Relaxed surfaces of TiHf2O6 (Pbcn)

Miller indices refer to the conventional cell with roughly a = 14.5 Å, b = 5.6 Å, c = 5.1 Å. A slab's termination, or an adsorbate's site, needn't be the most stable one. Unless it was free, the lattice is the bulk crystal's, which may come from another functional.

A (311) slab with CO added as an adsorbate (CHf24O73Ti12), relaxed in r2SCAN with the first 67 atoms held:
110
Lattice="7.5699 0 0 2.7237 18.3341 0 0 0 23.6843" pbc="T T F"
O 2.241 10.883 6.239
O 6.324 4.603 6.563
O 3.516 13.34 6.606
O 4.015 0.715 6.765
O 3.365 3.776 6.83
O 6.774 9.916 6.761
O 5.739 16.352 6.828
O 7.312 7.122 6.924
O 2.922 16.182 6.915
O 8.034 13.122 7.128
O 4.55 6.894 7.339
Hf 3.834 11.48 7.263
O 1.149 0.577 7.41
Ti 6.084 8.331 7.385
Hf 8.293 11.043 7.433
Hf 2.689 2.064 7.53
Hf 9.678 14.416 7.484
O 0.829 3.184 7.638
Hf 7.854 5.277 7.614
O 4.215 9.359 7.553
O 7.964 15.673 7.615
Ti 7.163 17.522 7.648
Hf 4.756 4.854 7.689
Hf 6.368 14.407 7.738
Ti 4.215 16.975 7.786
Hf 7.028 1.722 8.031
Ti 3.072 7.965 8.062
O 5.577 12.437 8.126
O 2.081 6.227 8.309
O 1.527 9.074 8.314
O 8.792 18.287 8.426
O 5.379 2.841 8.524
O 2.525 11.732 8.71
O 4.693 15.137 8.69
O 5.98 17.72 9.004
O 6.603 5.405 9.114
O 6.352 8.478 9.233
O 2.819 2.229 9.508
O 7.611 10.97 9.483
O 2.229 14.401 9.488
O 3.945 4.801 9.712
O 7.003 14.036 9.687
O 3.444 17.021 9.655
O 3.427 7.771 9.845
O 7.518 1.58 9.938
Hf 8.188 9.053 10.126
Hf 6.121 12.16 10.114
Ti 2.548 5.864 10.225
O 4.634 10.727 10.287
Hf 4.62 2.835 10.41
Ti 3.94 15.182 10.377
O 1.234 4.546 10.478
O 7.957 16.599 10.518
Hf 9.45 17.96 10.471
O 8.352 7.073 10.706
Hf 2.859 11.993 10.713
O 4.352 13.353 10.666
Hf 4.966 8.783 10.774
Ti 8.369 14.77 10.807
O 4.952 0.892 10.897
Ti 7.038 5.754 10.959
Hf 1.398 2.565 11.058
Hf 6.189 17.793 11.07
O 2.068 10.038 11.246
O 6.159 3.847 11.339
O 5.641 6.817 11.473
O 5.306 15.917 11.497
O 8.869 12.939 11.534
O 1.976 0.65 11.703
O 6.764 9.39 11.675
O 2.511 15.556 11.695
O 3.234 3.142 11.951
O 2.986 6.214 12.072
O 6.332 12.235 12.183
O 7.621 14.822 12.497
O 9.787 18.225 12.474
O 4.207 8.771 12.658
O 3.526 11.668 12.764
O 0.488 2.549 12.87
O 7.504 5.397 12.879
Ti 6.513 3.654 13.123
O 6.732 17.519 13.06
Hf 2.566 9.9 13.196
Ti 8.095 12.984 13.399
Hf 5.943 15.548 13.447
Hf 4.83 6.769 13.491
Ti 5.145 12.437 13.532
O 5.37 2.263 13.634
Hf 1.728 6.344 13.563
O 8.744 8.431 13.551
Hf 6.9 9.56 13.646
O 4.345 14.281 13.567
Hf 2.63 15.537 13.698
Hf 1.294 0.576 13.752
Ti 3.5 3.292 13.799
O 5.035 4.729 13.844
O 8.429 11.048 13.776
Hf 5.753 0.141 13.921
O 4.274 16.831 14.058
O 2.274 4.503 14.261
O 9.389 13.773 14.275
O 2.81 1.708 14.424
O 6.199 7.861 14.37
O 5.585 10.915 14.434
O 6.571 13.611 14.357
O 3.261 7.018 14.629
O 8.795 16.616 14.578
O 7.345 0.739 14.946
C 3.362 9.65 15.581
O 3.679 9.515 16.647

A (311) slab with CO added as an adsorbate (CHf24O73Ti12), relaxed in r2SCAN with the first 67 atoms held:
110
Lattice="7.5699 0 0 2.7237 18.3341 0 0 0 23.6843" pbc="T T F"
O 2.241 10.883 6.239
O 6.324 4.603 6.563
O 3.516 13.34 6.606
O 4.015 0.715 6.765
O 3.365 3.776 6.83
O 6.774 9.916 6.761
O 5.739 16.352 6.828
O 7.312 7.122 6.924
O 2.922 16.182 6.915
O 8.034 13.122 7.128
O 4.55 6.894 7.339
Hf 3.834 11.48 7.263
O 1.149 0.577 7.41
Ti 6.084 8.331 7.385
Hf 8.293 11.043 7.433
Hf 2.689 2.064 7.53
Hf 9.678 14.416 7.484
O 0.829 3.184 7.638
Hf 7.854 5.277 7.614
O 4.215 9.359 7.553
O 7.964 15.673 7.615
Ti 7.163 17.522 7.648
Hf 4.756 4.854 7.689
Hf 6.368 14.407 7.738
Ti 4.215 16.975 7.786
Hf 7.028 1.722 8.031
Ti 3.072 7.965 8.062
O 5.577 12.437 8.126
O 2.081 6.227 8.309
O 1.527 9.074 8.314
O 8.792 18.287 8.426
O 5.379 2.841 8.524
O 2.525 11.732 8.71
O 4.693 15.137 8.69
O 5.98 17.72 9.004
O 6.603 5.405 9.114
O 6.352 8.478 9.233
O 2.819 2.229 9.508
O 7.611 10.97 9.483
O 2.229 14.401 9.488
O 3.945 4.801 9.712
O 7.003 14.036 9.687
O 3.444 17.021 9.655
O 3.427 7.771 9.845
O 7.518 1.58 9.938
Hf 8.188 9.053 10.126
Hf 6.121 12.16 10.114
Ti 2.548 5.864 10.225
O 4.634 10.727 10.287
Hf 4.62 2.835 10.41
Ti 3.94 15.182 10.377
O 1.234 4.546 10.478
O 7.957 16.599 10.518
Hf 9.45 17.96 10.471
O 8.352 7.073 10.706
Hf 2.859 11.993 10.713
O 4.352 13.353 10.666
Hf 4.966 8.783 10.774
Ti 8.369 14.77 10.807
O 4.952 0.892 10.897
Ti 7.038 5.754 10.959
Hf 1.398 2.565 11.058
Hf 6.189 17.793 11.07
O 2.068 10.038 11.246
O 6.159 3.847 11.339
O 5.641 6.817 11.473
O 5.306 15.917 11.497
O 8.857 12.918 11.517
O 1.949 0.644 11.702
O 6.769 9.374 11.676
O 2.518 15.505 11.706
O 3.227 3.152 11.944
O 2.978 6.216 12.076
O 6.335 12.189 12.181
O 7.619 14.796 12.506
O 9.711 18.172 12.532
O 4.208 8.772 12.66
O 3.516 11.668 12.759
O 0.448 2.547 12.862
O 7.505 5.395 12.882
O 6.84 17.503 12.974
Ti 6.533 3.715 13.114
Hf 2.566 9.902 13.152
Ti 8.105 12.955 13.387
Hf 4.829 6.774 13.496
O 8.766 8.432 13.544
Ti 5.169 12.394 13.548
Hf 6.015 15.544 13.543
Hf 1.74 6.357 13.584
O 4.37 14.26 13.64
Hf 1.227 0.538 13.732
O 5.343 2.306 13.661
Hf 6.907 9.541 13.651
Hf 2.738 15.459 13.659
Ti 3.464 3.293 13.795
O 5.03 4.742 13.831
O 8.441 11.025 13.779
Hf 5.633 0.338 13.998
O 4.273 16.829 14.031
O 2.777 1.699 14.344
O 2.245 4.502 14.273
O 9.408 13.749 14.251
O 6.238 7.827 14.352
O 5.554 10.857 14.42
O 6.587 13.512 14.361
O 3.266 7.02 14.632
O 8.8 16.454 14.713
O 7.304 0.725 14.96
C 7.516 16.543 15.117
O 7.279 17.676 15.63

A (311) slab with CO added as an adsorbate (CHf24O73Ti12), relaxed in r2SCAN with the first 67 atoms held:
110
Lattice="7.5699 0 0 2.7237 18.3341 0 0 0 23.6843" pbc="T T F"
O 2.241 10.883 6.239
O 6.324 4.603 6.563
O 3.516 13.34 6.606
O 4.015 0.715 6.765
O 3.365 3.776 6.83
O 6.774 9.916 6.761
O 5.739 16.352 6.828
O 7.312 7.122 6.924
O 2.922 16.182 6.915
O 8.034 13.122 7.128
O 4.55 6.894 7.339
Hf 3.834 11.48 7.263
O 1.149 0.577 7.41
Ti 6.084 8.331 7.385
Hf 8.293 11.043 7.433
Hf 2.689 2.064 7.53
Hf 9.678 14.416 7.484
O 0.829 3.184 7.638
Hf 7.854 5.277 7.614
O 4.215 9.359 7.553
O 7.964 15.673 7.615
Ti 7.163 17.522 7.648
Hf 4.756 4.854 7.689
Hf 6.368 14.407 7.738
Ti 4.215 16.975 7.786
Hf 7.028 1.722 8.031
Ti 3.072 7.965 8.062
O 5.577 12.437 8.126
O 2.081 6.227 8.309
O 1.527 9.074 8.314
O 8.792 18.287 8.426
O 5.379 2.841 8.524
O 2.525 11.732 8.71
O 4.693 15.137 8.69
O 5.98 17.72 9.004
O 6.603 5.405 9.114
O 6.352 8.478 9.233
O 2.819 2.229 9.508
O 7.611 10.97 9.483
O 2.229 14.401 9.488
O 3.945 4.801 9.712
O 7.003 14.036 9.687
O 3.444 17.021 9.655
O 3.427 7.771 9.845
O 7.518 1.58 9.938
Hf 8.188 9.053 10.126
Hf 6.121 12.16 10.114
Ti 2.548 5.864 10.225
O 4.634 10.727 10.287
Hf 4.62 2.835 10.41
Ti 3.94 15.182 10.377
O 1.234 4.546 10.478
O 7.957 16.599 10.518
Hf 9.45 17.96 10.471
O 8.352 7.073 10.706
Hf 2.859 11.993 10.713
O 4.352 13.353 10.666
Hf 4.966 8.783 10.774
Ti 8.369 14.77 10.807
O 4.952 0.892 10.897
Ti 7.038 5.754 10.959
Hf 1.398 2.565 11.058
Hf 6.189 17.793 11.07
O 2.068 10.038 11.246
O 6.159 3.847 11.339
O 5.641 6.817 11.473
O 5.306 15.917 11.497
O 8.864 12.931 11.531
O 1.976 0.642 11.701
O 6.765 9.391 11.677
O 2.511 15.546 11.696
O 3.227 3.141 11.954
O 2.985 6.217 12.069
O 6.329 12.235 12.182
O 7.619 14.819 12.498
O 9.784 18.204 12.478
O 4.205 8.78 12.662
O 0.478 2.514 12.85
O 3.515 11.668 12.758
O 7.504 5.402 12.871
O 6.731 17.517 13.065
Ti 6.514 3.644 13.169
Hf 2.556 9.9 13.153
Ti 8.094 12.977 13.398
Hf 5.939 15.543 13.446
Hf 4.823 6.767 13.488
O 8.753 8.439 13.543
Ti 5.145 12.431 13.536
O 5.353 2.253 13.643
Hf 1.722 6.354 13.554
O 4.342 14.279 13.57
Hf 1.294 0.571 13.744
Hf 6.892 9.554 13.654
Hf 2.629 15.534 13.699
Ti 3.485 3.299 13.794
O 5 4.723 13.829
O 8.433 11.043 13.776
Hf 5.75 0.131 13.918
O 4.274 16.827 14.058
O 2.249 4.5 14.266
O 9.385 13.77 14.272
O 2.789 1.715 14.433
O 6.217 7.841 14.355
O 5.567 10.904 14.42
O 6.567 13.602 14.356
O 3.254 7.013 14.616
O 8.799 16.616 14.588
O 7.344 0.75 14.945
C 7.331 3.625 15.438
O 7.64 3.603 16.517

A (311) slab with CO added as an adsorbate (CHf24O73Ti12), relaxed in r2SCAN with the first 67 atoms held:
110
Lattice="7.5699 0 0 2.7237 18.3341 0 0 0 23.6843" pbc="T T F"
O 2.241 10.883 6.239
O 6.324 4.603 6.563
O 3.516 13.34 6.606
O 4.015 0.715 6.765
O 3.365 3.776 6.83
O 6.774 9.916 6.761
O 5.739 16.352 6.828
O 7.312 7.122 6.924
O 2.922 16.182 6.915
O 8.034 13.122 7.128
O 4.55 6.894 7.339
Hf 3.834 11.48 7.263
O 1.149 0.577 7.41
Ti 6.084 8.331 7.385
Hf 8.293 11.043 7.433
Hf 2.689 2.064 7.53
Hf 9.678 14.416 7.484
O 0.829 3.184 7.638
Hf 7.854 5.277 7.614
O 4.215 9.359 7.553
O 7.964 15.673 7.615
Ti 7.163 17.522 7.648
Hf 4.756 4.854 7.689
Hf 6.368 14.407 7.738
Ti 4.215 16.975 7.786
Hf 7.028 1.722 8.031
Ti 3.072 7.965 8.062
O 5.577 12.437 8.126
O 2.081 6.227 8.309
O 1.527 9.074 8.314
O 8.792 18.287 8.426
O 5.379 2.841 8.524
O 2.525 11.732 8.71
O 4.693 15.137 8.69
O 5.98 17.72 9.004
O 6.603 5.405 9.114
O 6.352 8.478 9.233
O 2.819 2.229 9.508
O 7.611 10.97 9.483
O 2.229 14.401 9.488
O 3.945 4.801 9.712
O 7.003 14.036 9.687
O 3.444 17.021 9.655
O 3.427 7.771 9.845
O 7.518 1.58 9.938
Hf 8.188 9.053 10.126
Hf 6.121 12.16 10.114
Ti 2.548 5.864 10.225
O 4.634 10.727 10.287
Hf 4.62 2.835 10.41
Ti 3.94 15.182 10.377
O 1.234 4.546 10.478
O 7.957 16.599 10.518
Hf 9.45 17.96 10.471
O 8.352 7.073 10.706
Hf 2.859 11.993 10.713
O 4.352 13.353 10.666
Hf 4.966 8.783 10.774
Ti 8.369 14.77 10.807
O 4.952 0.892 10.897
Ti 7.038 5.754 10.959
Hf 1.398 2.565 11.058
Hf 6.189 17.793 11.07
O 2.068 10.038 11.246
O 6.159 3.847 11.339
O 5.641 6.817 11.473
O 5.306 15.917 11.497
O 8.87 12.937 11.532
O 1.976 0.649 11.702
O 6.764 9.389 11.674
O 2.512 15.553 11.695
O 3.234 3.139 11.95
O 2.988 6.212 12.07
O 6.333 12.245 12.177
O 7.622 14.821 12.496
O 9.786 18.221 12.475
O 4.204 8.773 12.664
O 3.527 11.664 12.763
O 0.488 2.545 12.87
O 7.502 5.395 12.878
Ti 6.514 3.65 13.123
O 6.733 17.517 13.059
Hf 2.558 9.904 13.176
Ti 8.095 12.982 13.397
Hf 5.944 15.547 13.446
Hf 4.833 6.762 13.493
O 8.754 8.427 13.549
Ti 5.151 12.437 13.532
O 5.372 2.258 13.631
Hf 1.733 6.337 13.564
Hf 6.902 9.555 13.648
O 4.346 14.281 13.569
Hf 2.631 15.534 13.699
Hf 1.294 0.573 13.752
Ti 3.501 3.286 13.799
O 5.035 4.722 13.846
O 8.429 11.046 13.759
Hf 5.753 0.138 13.921
O 4.275 16.83 14.057
O 2.266 4.488 14.256
O 9.391 13.769 14.272
O 2.813 1.7 14.425
O 6.202 7.855 14.372
O 5.605 10.92 14.423
O 6.573 13.612 14.357
O 3.266 6.986 14.63
O 8.796 16.613 14.579
O 7.346 0.736 14.946
O 3.135 9.798 15.583
C 3.612 9.327 16.497

A (311) slab with H2O added as an adsorbate (H2Hf24O73Ti12), relaxed in r2SCAN with the first 67 atoms held:
111
Lattice="7.5699 0 0 2.7237 18.3341 0 0 0 23.6843" pbc="T T F"
O 2.241 10.883 6.239
O 6.324 4.603 6.563
O 3.516 13.34 6.606
O 4.015 0.715 6.765
O 3.365 3.776 6.83
O 6.774 9.916 6.761
O 5.739 16.352 6.828
O 7.312 7.122 6.924
O 2.922 16.182 6.915
O 8.034 13.122 7.128
O 4.55 6.894 7.339
Hf 3.834 11.48 7.263
O 1.149 0.577 7.41
Ti 6.084 8.331 7.385
Hf 8.293 11.043 7.433
Hf 2.689 2.064 7.53
Hf 9.678 14.416 7.484
O 0.829 3.184 7.638
Hf 7.854 5.277 7.614
O 4.215 9.359 7.553
O 7.964 15.673 7.615
Ti 7.163 17.522 7.648
Hf 4.756 4.854 7.689
Hf 6.368 14.407 7.738
Ti 4.215 16.975 7.786
Hf 7.028 1.722 8.031
Ti 3.072 7.965 8.062
O 5.577 12.437 8.126
O 2.081 6.227 8.309
O 1.527 9.074 8.314
O 8.792 18.287 8.426
O 5.379 2.841 8.524
O 2.525 11.732 8.71
O 4.693 15.137 8.69
O 5.98 17.72 9.004
O 6.603 5.405 9.114
O 6.352 8.478 9.233
O 2.819 2.229 9.508
O 7.611 10.97 9.483
O 2.229 14.401 9.488
O 3.945 4.801 9.712
O 7.003 14.036 9.687
O 3.444 17.021 9.655
O 3.427 7.771 9.845
O 7.518 1.58 9.938
Hf 8.188 9.053 10.126
Hf 6.121 12.16 10.114
Ti 2.548 5.864 10.225
O 4.634 10.727 10.287
Hf 4.62 2.835 10.41
Ti 3.94 15.182 10.377
O 1.234 4.546 10.478
O 7.957 16.599 10.518
Hf 9.45 17.96 10.471
O 8.352 7.073 10.706
Hf 2.859 11.993 10.713
O 4.352 13.353 10.666
Hf 4.966 8.783 10.774
Ti 8.369 14.77 10.807
O 4.952 0.892 10.897
Ti 7.038 5.754 10.959
Hf 1.398 2.565 11.058
Hf 6.189 17.793 11.07
O 2.068 10.038 11.246
O 6.159 3.847 11.339
O 5.641 6.817 11.473
O 5.306 15.917 11.497
O 8.866 12.942 11.534
O 1.977 0.651 11.704
O 6.762 9.388 11.676
O 2.51 15.557 11.697
O 3.233 3.144 11.952
O 2.981 6.207 12.082
O 6.32 12.232 12.193
O 7.616 14.821 12.496
O 9.788 18.228 12.474
O 4.188 8.747 12.637
O 3.535 11.673 12.774
O 0.49 2.552 12.871
O 7.507 5.403 12.885
Ti 6.512 3.652 13.124
O 6.732 17.519 13.061
Hf 2.56 9.922 13.235
Ti 8.094 12.986 13.397
Hf 5.944 15.547 13.448
Hf 4.835 6.77 13.474
Ti 5.146 12.439 13.546
O 5.37 2.264 13.635
Hf 1.724 6.344 13.568
O 8.74 8.42 13.557
Hf 6.915 9.556 13.642
O 4.348 14.277 13.563
Hf 2.632 15.535 13.699
Hf 1.295 0.574 13.753
Ti 3.5 3.295 13.8
O 5.034 4.73 13.839
O 8.411 11.058 13.754
Hf 5.754 0.139 13.92
O 4.276 16.83 14.059
O 2.276 4.509 14.27
O 9.39 13.774 14.271
O 2.81 1.71 14.423
O 6.178 7.869 14.374
O 6.57 13.611 14.362
O 5.587 10.895 14.461
O 8.796 16.616 14.575
O 3.273 7.023 14.655
O 7.346 0.739 14.945
H 4.279 9.955 15.25
H 3.416 8.586 15.278
O 3.362 9.588 15.253

A (311) slab with H2O added as an adsorbate (H2Hf24O73Ti12), relaxed in r2SCAN with the first 67 atoms held:
111
Lattice="7.5699 0 0 2.7237 18.3341 0 0 0 23.6843" pbc="T T F"
O 2.241 10.883 6.239
O 6.324 4.603 6.563
O 3.516 13.34 6.606
O 4.015 0.715 6.765
O 3.365 3.776 6.83
O 6.774 9.916 6.761
O 5.739 16.352 6.828
O 7.312 7.122 6.924
O 2.922 16.182 6.915
O 8.034 13.122 7.128
O 4.55 6.894 7.339
Hf 3.834 11.48 7.263
O 1.149 0.577 7.41
Ti 6.084 8.331 7.385
Hf 8.293 11.043 7.433
Hf 2.689 2.064 7.53
Hf 9.678 14.416 7.484
O 0.829 3.184 7.638
Hf 7.854 5.277 7.614
O 4.215 9.359 7.553
O 7.964 15.673 7.615
Ti 7.163 17.522 7.648
Hf 4.756 4.854 7.689
Hf 6.368 14.407 7.738
Ti 4.215 16.975 7.786
Hf 7.028 1.722 8.031
Ti 3.072 7.965 8.062
O 5.577 12.437 8.126
O 2.081 6.227 8.309
O 1.527 9.074 8.314
O 8.792 18.287 8.426
O 5.379 2.841 8.524
O 2.525 11.732 8.71
O 4.693 15.137 8.69
O 5.98 17.72 9.004
O 6.603 5.405 9.114
O 6.352 8.478 9.233
O 2.819 2.229 9.508
O 7.611 10.97 9.483
O 2.229 14.401 9.488
O 3.945 4.801 9.712
O 7.003 14.036 9.687
O 3.444 17.021 9.655
O 3.427 7.771 9.845
O 7.518 1.58 9.938
Hf 8.188 9.053 10.126
Hf 6.121 12.16 10.114
Ti 2.548 5.864 10.225
O 4.634 10.727 10.287
Hf 4.62 2.835 10.41
Ti 3.94 15.182 10.377
O 1.234 4.546 10.478
O 7.957 16.599 10.518
Hf 9.45 17.96 10.471
O 8.352 7.073 10.706
Hf 2.859 11.993 10.713
O 4.352 13.353 10.666
Hf 4.966 8.783 10.774
Ti 8.369 14.77 10.807
O 4.952 0.892 10.897
Ti 7.038 5.754 10.959
Hf 1.398 2.565 11.058
Hf 6.189 17.793 11.07
O 2.068 10.038 11.246
O 6.159 3.847 11.339
O 5.641 6.817 11.473
O 5.306 15.917 11.497
O 8.863 12.934 11.533
O 1.976 0.63 11.695
O 6.764 9.395 11.677
O 2.511 15.544 11.694
O 3.222 3.139 11.959
O 2.975 6.215 12.076
O 6.327 12.242 12.182
O 7.625 14.83 12.504
O 9.774 18.182 12.488
O 4.199 8.779 12.661
O 0.456 2.469 12.804
O 3.513 11.671 12.758
O 7.503 5.402 12.876
O 6.73 17.522 13.072
Ti 6.505 3.658 13.214
Hf 2.554 9.904 13.153
Ti 8.092 12.982 13.399
Hf 5.93 15.542 13.445
Hf 4.817 6.77 13.485
O 8.752 8.441 13.546
Ti 5.141 12.435 13.536
O 5.323 2.251 13.65
Hf 1.713 6.362 13.56
O 4.332 14.286 13.572
Hf 1.29 0.572 13.721
Hf 6.89 9.557 13.655
Hf 2.619 15.545 13.698
Ti 3.49 3.293 13.788
O 4.967 4.724 13.794
O 8.432 11.048 13.776
Hf 5.738 0.137 13.917
O 4.267 16.833 14.055
O 2.217 4.485 14.296
O 6.213 7.848 14.349
O 9.379 13.781 14.276
O 2.764 1.722 14.43
O 5.564 10.909 14.418
O 6.561 13.609 14.354
O 3.251 7.004 14.619
O 8.813 16.643 14.615
O 7.341 0.816 14.945
H 0.784 3.797 14.979
O 7.402 3.56 15.135
H 7.392 2.582 15.306

A (311) slab with H2O added as an adsorbate (H2Hf24O73Ti12), relaxed in r2SCAN with the first 67 atoms held:
111
Lattice="7.5699 0 0 2.7237 18.3341 0 0 0 23.6843" pbc="T T F"
O 2.241 10.883 6.239
O 6.324 4.603 6.563
O 3.516 13.34 6.606
O 4.015 0.715 6.765
O 3.365 3.776 6.83
O 6.774 9.916 6.761
O 5.739 16.352 6.828
O 7.312 7.122 6.924
O 2.922 16.182 6.915
O 8.034 13.122 7.128
O 4.55 6.894 7.339
Hf 3.834 11.48 7.263
O 1.149 0.577 7.41
Ti 6.084 8.331 7.385
Hf 8.293 11.043 7.433
Hf 2.689 2.064 7.53
Hf 9.678 14.416 7.484
O 0.829 3.184 7.638
Hf 7.854 5.277 7.614
O 4.215 9.359 7.553
O 7.964 15.673 7.615
Ti 7.163 17.522 7.648
Hf 4.756 4.854 7.689
Hf 6.368 14.407 7.738
Ti 4.215 16.975 7.786
Hf 7.028 1.722 8.031
Ti 3.072 7.965 8.062
O 5.577 12.437 8.126
O 2.081 6.227 8.309
O 1.527 9.074 8.314
O 8.792 18.287 8.426
O 5.379 2.841 8.524
O 2.525 11.732 8.71
O 4.693 15.137 8.69
O 5.98 17.72 9.004
O 6.603 5.405 9.114
O 6.352 8.478 9.233
O 2.819 2.229 9.508
O 7.611 10.97 9.483
O 2.229 14.401 9.488
O 3.945 4.801 9.712
O 7.003 14.036 9.687
O 3.444 17.021 9.655
O 3.427 7.771 9.845
O 7.518 1.58 9.938
Hf 8.188 9.053 10.126
Hf 6.121 12.16 10.114
Ti 2.548 5.864 10.225
O 4.634 10.727 10.287
Hf 4.62 2.835 10.41
Ti 3.94 15.182 10.377
O 1.234 4.546 10.478
O 7.957 16.599 10.518
Hf 9.45 17.96 10.471
O 8.352 7.073 10.706
Hf 2.859 11.993 10.713
O 4.352 13.353 10.666
Hf 4.966 8.783 10.774
Ti 8.369 14.77 10.807
O 4.952 0.892 10.897
Ti 7.038 5.754 10.959
Hf 1.398 2.565 11.058
Hf 6.189 17.793 11.07
O 2.068 10.038 11.246
O 6.159 3.847 11.339
O 5.641 6.817 11.473
O 5.306 15.917 11.497
O 8.862 12.924 11.525
O 1.989 0.663 11.697
O 6.766 9.387 11.675
O 2.511 15.536 11.689
O 3.227 3.162 11.948
O 2.983 6.219 12.068
O 6.332 12.221 12.183
O 7.62 14.807 12.495
O 9.786 18.218 12.485
O 4.207 8.777 12.662
O 3.52 11.664 12.759
O 0.484 2.547 12.87
O 7.497 5.394 12.876
Ti 6.501 3.627 13.122
O 6.745 17.502 13.054
Hf 2.558 9.902 13.152
Ti 8.101 12.971 13.396
Hf 5.957 15.547 13.447
Hf 4.823 6.771 13.493
O 8.753 8.437 13.54
Ti 5.154 12.427 13.54
O 5.354 2.259 13.621
Hf 1.715 6.361 13.553
O 4.363 14.271 13.571
Hf 1.234 0.555 13.722
Hf 6.893 9.556 13.653
Hf 2.656 15.514 13.684
Ti 3.495 3.334 13.777
O 5.011 4.723 13.844
O 8.436 11.034 13.779
Hf 5.718 0.077 14.042
O 4.281 16.828 14.047
O 2.262 4.514 14.26
O 9.407 13.748 14.256
O 6.218 7.843 14.357
O 5.568 10.898 14.427
O 6.581 13.591 14.361
O 2.747 1.743 14.455
O 3.252 7.017 14.615
O 8.824 16.55 14.593
O 7.354 0.724 14.981
H 3.644 1.026 15.416
O 4.384 0.417 15.79
H 4.735 0.772 16.611
